Mg2MoN2Cl (P-6m2)

The formula and the starting structure were drawn at random, so another structure may well be more stable.

PBEsol: plane-wave DFT (Quantum ESPRESSO), gave the structure
PET-MAD-S 1.6: machine-learned potential, relaxed for itself
revPBE: plane-wave DFT (VASP), relaxed for itself

Computing times, on virtual CPUs of a shared server
Method | k-points | One run
PBEsol (Quantum ESPRESSO) | 15×15×4 | 2.2 min on 4 CPUs
revPBE (VASP) | 15×15×4 | not given
rSCAN (VASP) | 15×15×4 | not given
PET-MAD-S 1.6 | n/a | under 1 s on 1 CPU
One run is the wall time to compute the 6-atom cell from scratch, at fixed geometry with those k-points, plus any analysis of its bands, orbitals and charges, which differs between methods.

The density of states is a broadened average over interpolated bands, and can be 20% or more from the value at the Fermi level itself.

data_Mg2MoN2Cl
_symmetry_space_group_name_H-M 'P-6m2'
_symmetry_Int_Tables_number 187
_cell_length_a 3.061
_cell_length_b 3.061
_cell_length_c 9.637
_cell_angle_alpha 90
_cell_angle_beta 90
_cell_angle_gamma 120
loop_
_atom_site_label
_atom_site_fract_x
_atom_site_fract_y
_atom_site_fract_z
N1 0 0 0.3653
Mg1 0.6667 0.3333 0.2452
Cl1 0.6667 0.3333 0
Mo1 0.3333 0.6667 0.5

At 0 K, PET-MAD-S 1.6 finds it unstable, with imaginary vibration at the zone centre (down to 53i cm⁻¹).

Property | PBEsol | PET-MAD-S 1.6 | revPBE
Formation energy (eV/atom) | −0.742 | −0.884 | n/a
Volume per atom (Å³) | 13.03 | 12.86 | 13.72
Density of states at E_F (states/eV per atom) | 0.44 | n/a | 0.49

It has no band gap in PBEsol.